Relaxed surfaces of YPaAs2 (P63/mmc)

Miller indices refer to the conventional cell with roughly a = 4.0 Å, c = 14.1 Å. A slab's termination, or an adsorbate's site, needn't be the most stable one. Unless it was free, the lattice is the bulk crystal's, which may come from another functional.

A (10-10) slab (12 As, 6 Pa and 6 Y atoms), relaxed in RPBE:
24
Lattice="4.0469 0 0 0 13.978 0 0 0 27.1823" pbc="T T F"
Pa 2.023 10.484 8.295
As 0 8.559 8.782
As 0 12.408 8.782
Y 2.023 7.092 10.252
Y 2.023 13.875 10.252
As 0 1.724 11.168
As 0 5.265 11.168
Pa 0 10.484 11.243
Pa 2.023 3.495 12.297
As 2.023 8.759 12.52
As 2.023 12.208 12.52
Y 0 0 13.591
Y 0 6.989 13.591
As 2.023 1.77 14.662
As 2.023 5.219 14.662
Pa 2.023 10.484 14.885
Pa 0 3.495 15.94
As 0 8.713 16.015
As 0 12.254 16.015
Y 2.023 0.103 16.93
Y 2.023 6.886 16.93
As 0 1.57 18.401
As 0 5.419 18.401
Pa 2.023 3.495 18.887

A (10-10) slab with H added as an adsorbate (24 As, 1 H, 12 Pa and 12 Y atoms), relaxed in RPBE with the first 26 atoms held:
49
Lattice="8.0937 0 0 0 13.978 0 0 0 27.1823" pbc="T T F"
Pa 2.023 10.484 7.045
Pa 6.07 10.484 7.045
As 0 8.559 7.532
As 4.047 8.559 7.532
As 0 12.408 7.532
As 4.047 12.408 7.532
Y 2.023 7.092 9.002
Y 6.07 7.092 9.002
Y 2.023 13.875 9.002
Y 6.07 13.875 9.002
As 0 1.724 9.918
As 4.047 1.724 9.918
As 0 5.265 9.918
As 4.047 5.265 9.918
Pa 0 10.484 9.993
Pa 4.047 10.484 9.993
Pa 2.023 3.495 11.047
Pa 6.07 3.495 11.047
As 2.023 8.759 11.27
As 6.07 8.759 11.27
As 2.023 12.208 11.27
As 6.07 12.208 11.27
Y 0 0 12.341
Y 4.047 0 12.341
Y 0 6.989 12.341
Y 4.047 6.989 12.341
As 2.03 1.773 13.418
As 6.064 1.773 13.418
As 2.03 5.216 13.418
As 6.064 5.216 13.418
Pa 2.011 10.483 13.636
Pa 6.084 10.483 13.636
Pa 0 3.495 14.675
Pa 4.047 3.494 14.702
As 0.001 8.705 14.769
As 4.048 8.725 14.761
As 4.048 12.242 14.76
As 0.001 12.261 14.769
Y 2.052 0.111 15.681
Y 6.042 0.111 15.681
Y 2.052 6.877 15.682
Y 6.042 6.877 15.681
As 0 1.532 17.04
As 0 5.456 17.041
As 4.047 1.649 17.185
As 4.047 5.339 17.185
Pa 1.897 3.494 17.778
Pa 6.198 3.494 17.777
H 0.001 3.493 18.998

A (10-10) slab with H added as an adsorbate (24 As, 1 H, 12 Pa and 12 Y atoms), relaxed in RPBE with the first 26 atoms held:
49
Lattice="8.0937 0 0 0 13.978 0 0 0 27.1823" pbc="T T F"
Pa 2.023 10.484 7.045
Pa 6.07 10.484 7.045
As 0 8.559 7.532
As 4.047 8.559 7.532
As 0 12.408 7.532
As 4.047 12.408 7.532
Y 2.023 7.092 9.002
Y 6.07 7.092 9.002
Y 2.023 13.875 9.002
Y 6.07 13.875 9.002
As 0 1.724 9.918
As 4.047 1.724 9.918
As 0 5.265 9.918
As 4.047 5.265 9.918
Pa 0 10.484 9.993
Pa 4.047 10.484 9.993
Pa 2.023 3.495 11.047
Pa 6.07 3.495 11.047
As 2.023 8.759 11.27
As 6.07 8.759 11.27
As 2.023 12.208 11.27
As 6.07 12.208 11.27
Y 0 0 12.341
Y 4.047 0 12.341
Y 0 6.989 12.341
Y 4.047 6.989 12.341
H 0 10.484 12.402
As 2.024 1.768 13.411
As 6.07 1.768 13.411
As 2.024 5.221 13.412
As 6.07 5.221 13.412
Pa 1.95 10.484 13.609
Pa 6.144 10.484 13.609
Pa 0 3.494 14.686
Pa 4.047 3.494 14.69
As 4.047 8.735 14.742
As 4.047 12.232 14.742
As 0 8.691 14.797
As 0 12.276 14.797
Y 2.042 0.102 15.68
Y 6.052 0.102 15.68
Y 2.042 6.887 15.68
Y 6.051 6.887 15.68
As 0 1.568 17.139
As 0 5.422 17.14
As 4.047 1.573 17.155
As 4.047 5.418 17.158
Pa 2.018 3.495 17.634
Pa 6.075 3.495 17.634

A (10-10) slab with CO added as an adsorbate (24 As, 1 C, 1 O, 12 Pa and 12 Y atoms), relaxed in RPBE with the first 26 atoms held:
50
Lattice="8.0937 0 0 0 13.978 0 0 0 27.1823" pbc="T T F"
Pa 2.023 10.484 7.045
Pa 6.07 10.484 7.045
As 0 8.559 7.532
As 4.047 8.559 7.532
As 0 12.408 7.532
As 4.047 12.408 7.532
Y 2.023 7.092 9.002
Y 6.07 7.092 9.002
Y 2.023 13.875 9.002
Y 6.07 13.875 9.002
As 0 1.724 9.918
As 4.047 1.724 9.918
As 0 5.265 9.918
As 4.047 5.265 9.918
Pa 0 10.484 9.993
Pa 4.047 10.484 9.993
Pa 2.023 3.495 11.047
Pa 6.07 3.495 11.047
As 2.023 8.759 11.27
As 6.07 8.759 11.27
As 2.023 12.208 11.27
As 6.07 12.208 11.27
Y 0 0 12.341
Y 4.047 0 12.341
Y 0 6.989 12.341
Y 4.047 6.989 12.341
As 2.039 1.77 13.428
As 6.055 1.769 13.425
As 2.039 5.219 13.428
As 6.055 5.22 13.425
Pa 2.007 10.484 13.636
Pa 6.088 10.484 13.638
Pa 8.091 3.494 14.608
Pa 4.05 3.494 14.708
As 0.003 8.704 14.774
As 4.045 8.731 14.757
As 4.045 12.236 14.758
As 0.003 12.263 14.774
Y 2.069 0.123 15.701
Y 6.028 0.116 15.692
Y 2.069 6.866 15.701
Y 6.028 6.873 15.692
As 8.087 1.588 16.911
As 8.087 5.401 16.91
As 4.057 1.693 17.171
As 4.057 5.296 17.172
Pa 1.79 3.494 18.015
Pa 6.276 3.495 18.032
C 0.13 3.499 19.43
O 7.066 3.504 20.083

A (10-10) slab (24 As, 12 Pa and 12 Y atoms), relaxed in RPBE with the first 26 atoms held:
48
Lattice="8.0937 0 0 0 13.978 0 0 0 27.1823" pbc="T T F"
Pa 2.023 10.484 7.045
Pa 6.07 10.484 7.045
As 0 8.559 7.532
As 4.047 8.559 7.532
As 0 12.408 7.532
As 4.047 12.408 7.532
Y 2.023 7.092 9.002
Y 6.07 7.092 9.002
Y 2.023 13.875 9.002
Y 6.07 13.875 9.002
As 0 1.724 9.918
As 4.047 1.724 9.918
As 0 5.265 9.918
As 4.047 5.265 9.918
Pa 0 10.484 9.993
Pa 4.047 10.484 9.993
Pa 2.023 3.495 11.047
Pa 6.07 3.495 11.047
As 2.023 8.759 11.27
As 6.07 8.759 11.27
As 2.023 12.208 11.27
As 6.07 12.208 11.27
Y 0 0 12.341
Y 4.047 0 12.341
Y 0 6.989 12.341
Y 4.047 6.989 12.341
As 2.023 1.77 13.411
As 6.07 1.77 13.411
As 2.024 5.219 13.411
As 6.07 5.219 13.411
Pa 2.023 10.484 13.638
Pa 6.07 10.484 13.638
Pa 0 3.494 14.689
Pa 4.047 3.494 14.689
As 0 8.714 14.765
As 4.047 8.714 14.765
As 0 12.253 14.766
As 4.047 12.253 14.765
Y 2.024 0.105 15.679
Y 6.07 0.104 15.679
Y 2.024 6.885 15.679
Y 6.07 6.885 15.679
As 0 1.569 17.148
As 4.047 1.57 17.149
As 0 5.42 17.147
As 4.047 5.419 17.15
Pa 2.024 3.494 17.635
Pa 6.07 3.495 17.635
